Relaxed structures from a DFT study of TiZn16 (Cmcm)

They can include metastable forms and reference structures, such as a clean host or a free molecule. Learned potentials proposed many of the starting structures, and made any amorphous part.

A crystal (TiZn16), relaxed in rev-vdW-DF2:
{"group": "Cmcm", "cell": {"a": 7.667, "b": 11.316, "c": 11.681}, "sites": [["Ti", "4c", 0, 0.047, 0.25], ["Zn", "4a", 0, 0, 0], ["Zn", "4c", 0, 0.2891, 0.25], ["Zn", "8f", 0, 0.177, 0.6407], ["Zn", "8f", 0, 0.3824, 0.5307], ["Zn", "8g", 0.1655, 0.358, 0.75], ["Zn", "16h", 0.1683, 0.1868, 0.0706], ["Zn", "16h", 0.2073, 0.4456, 0.1353]]}
